Relaxed structures: Fm-3m LiBr(100) on P-43m Cu3VSe4(100)

4 cells of LiBr(100) on 2 of Cu3VSe4(100), with [01-1] along [011]; the film is strained by +1.9% and +1.9% in the plane and −1.0% along its normal. The learned potential PET-MAD placed the film on the substrate, for up to three pairs of terminations. DFT then relaxed up to 6 Å on each side of the interface, with the rest of the substrate held and the rest of the film rigid, and the same atoms of each slab alone.

The interface (28 Br, 24 Cu, 28 Li, 32 Se and 8 V atoms), relaxed in r2SCAN+rVV10:
120
Lattice="5.5464 5.5464 0 -5.5464 5.5464 0 0 0 53.76" pbc="T T F"
Cu 2.764 2.769 7.16
Se 1.457 7.002 8.25
Se 1.376 1.379 8.307
Se -1.466 4.08 8.253
Se -1.387 9.703 8.307
Cu -0.022 2.81 9.644
Cu -2.738 5.523 9.641
Cu 2.727 5.563 9.642
Cu 0.015 8.27 9.641
V 2.77 8.315 9.616
V 2.768 2.768 9.702
Se 1.412 4.126 11.018
Se -1.422 6.956 11.018
Se 4.125 6.958 10.997
Se 1.412 9.669 10.996
Cu -2.773 2.773 12.424
Cu 2.773 2.773 12.424
Se 1.415 1.415 13.84
Se -1.415 4.131 13.84
Se 4.131 4.131 13.84
Se 1.415 6.962 13.84
V -2.773 2.773 15.198
Cu 0 2.773 15.198
V 2.773 2.773 15.198
Cu -2.773 5.546 15.198
Cu 2.773 5.546 15.198
Cu 0 8.32 15.198
Se -1.415 1.415 16.555
Se -4.131 4.131 16.555
Se 1.415 4.131 16.555
Se -1.415 6.962 16.555
Cu -2.773 2.773 17.971
Cu 2.773 2.773 17.971
Se 1.415 1.415 19.386
Se -1.415 4.131 19.386
Se 4.131 4.131 19.386
Se 1.415 6.962 19.386
V -2.773 2.773 20.744
Cu 0 2.773 20.744
V 2.773 2.773 20.744
Cu -2.773 5.546 20.744
Cu 2.773 5.546 20.744
Cu 0 8.32 20.744
Se -1.415 1.415 22.102
Se -4.131 4.131 22.102
Se 1.415 4.131 22.102
Se -1.415 6.962 22.102
Cu -2.769 2.779 23.503
Cu 2.779 2.779 23.517
Se 1.417 1.427 24.931
Se -1.412 4.143 24.908
Se 4.136 4.142 24.928
Se 1.418 6.971 24.913
V -2.77 2.786 26.248
Cu 0.018 2.82 26.281
V 2.776 2.785 26.297
Cu 2.75 5.544 26.283
Cu -2.738 5.574 26.281
Cu -0.011 8.301 26.282
Se -1.399 1.42 27.604
Se -4.14 4.158 27.601
Se 1.453 4.112 27.654
Se -1.445 7.007 27.655
Cu -2.763 2.798 28.918
Li 1.454 4.117 30.384
Li -1.472 7.028 30.384
Br 1.372 1.403 30.472
Br -1.386 4.188 30.455
Br 4.17 4.187 30.473
Br 1.398 6.957 30.457
Li -1.226 1.226 30.602
Li -4.333 4.36 30.597
Li 1.414 1.447 33.113
Li -1.393 4.182 33.127
Br 1.38 4.197 33.127
Li 4.136 4.162 33.116
Br -1.377 6.95 33.126
Li 1.397 6.976 33.127
Br -1.387 1.413 33.178
Br -4.156 4.186 33.176
Li -1.386 1.412 35.833
Br 1.387 1.412 35.833
Li -4.16 4.185 35.833
Br -1.386 4.185 35.833
Li 1.387 4.185 35.833
Br 4.16 4.185 35.833
Li -1.386 6.959 35.833
Br 1.387 6.959 35.833
Br -1.386 1.412 38.526
Li 1.387 1.412 38.526
Br -4.16 4.185 38.526
Li -1.386 4.185 38.526
Br 1.387 4.185 38.526
Li 4.16 4.185 38.526
Br -1.386 6.959 38.526
Li 1.387 6.959 38.526
Li -1.386 1.412 41.219
Br 1.387 1.412 41.219
Li -4.16 4.185 41.219
Br -1.386 4.185 41.219
Li 1.387 4.185 41.219
Br 4.16 4.185 41.219
Li -1.386 6.959 41.219
Br 1.387 6.959 41.219
Br -1.386 1.41 43.87
Br -4.16 4.183 43.87
Br 1.387 4.183 43.87
Br -1.386 6.956 43.87
Li 1.401 1.421 43.951
Li -1.372 4.194 43.951
Li 4.174 4.194 43.951
Li 1.401 6.967 43.951
Li -1.385 1.416 46.416
Li -4.158 4.19 46.416
Li 1.389 4.19 46.416
Li -1.385 6.963 46.416
Br 1.389 1.411 46.638
Br -1.385 4.184 46.638
Br 4.162 4.184 46.638
Br 1.389 6.958 46.638

The strained slab of Fm-3m LiBr(100) alone (28 Br and 28 Li atoms), relaxed in r2SCAN+rVV10:
56
Lattice="5.5464 5.5464 0 -5.5464 5.5464 0 0 0 30.24" pbc="T T F"
Br 1.387 1.418 7.008
Br -1.387 4.191 7.008
Br 4.16 4.191 7.008
Br 1.387 6.965 7.008
Li -1.388 1.42 7.23
Li -4.162 4.193 7.23
Li 1.385 4.193 7.23
Li -1.388 6.966 7.23
Li 1.386 1.42 9.695
Li -1.387 4.193 9.695
Li 4.159 4.193 9.695
Li 1.386 6.967 9.695
Br -1.386 1.419 9.775
Br -4.16 4.192 9.775
Br 1.387 4.192 9.775
Br -1.386 6.965 9.775
Li -1.388 1.419 12.427
Br 1.385 1.419 12.427
Li -4.161 4.192 12.427
Br -1.388 4.192 12.427
Li 1.385 4.192 12.427
Br 4.159 4.192 12.427
Li -1.388 6.966 12.427
Br 1.385 6.966 12.427
Br -1.388 1.419 15.12
Li 1.385 1.419 15.12
Br -4.161 4.192 15.12
Li -1.388 4.192 15.12
Br 1.385 4.192 15.12
Li 4.159 4.192 15.12
Br -1.388 6.966 15.12
Li 1.385 6.966 15.12
Li -1.388 1.419 17.813
Br 1.385 1.419 17.813
Li -4.161 4.192 17.813
Br -1.388 4.192 17.813
Li 1.385 4.192 17.813
Br 4.159 4.192 17.813
Li -1.388 6.966 17.813
Br 1.385 6.966 17.813
Br -1.388 1.417 20.465
Li 1.399 1.428 20.545
Br -4.161 4.19 20.465
Li -1.374 4.201 20.545
Br 1.385 4.19 20.465
Li 4.173 4.201 20.545
Br -1.388 6.964 20.465
Li 1.399 6.975 20.545
Li -1.386 1.424 23.01
Li -4.159 4.197 23.01
Li 1.387 4.197 23.01
Li -1.386 6.97 23.01
Br 1.387 1.418 23.232
Br -1.386 4.192 23.232
Br 4.16 4.192 23.232
Br 1.387 6.965 23.232
